Relaxed crystal structures

FeCr2Se4 (C2/m), relaxed in r2SCAN:
{"group": "C2/m", "cell": {"a": 13.425, "b": 3.631, "c": 6.347, "beta": 117.66}, "sites": [["Fe", "2a", 0, 0, 0], ["Cr", "4i", 0.2587, 0, 0.2747], ["Se", "4i", 0.1248, 0, 0.4511], ["Se", "4i", 0.3656, 0, 0.0269]]}

Cr3MoSe6 (R-3), relaxed in r2SCAN:
{"group": "R-3", "cell": {"a": 6.296, "c": 17.966}, "sites": [["Cr", "3a", 0, 0, 0], ["Cr", "6c", 0, 0, 0.1702], ["Mo", "3b", 0, 0, 0.5], ["Se", "18f", 0.3262, 0.0048, 0.0851]]}
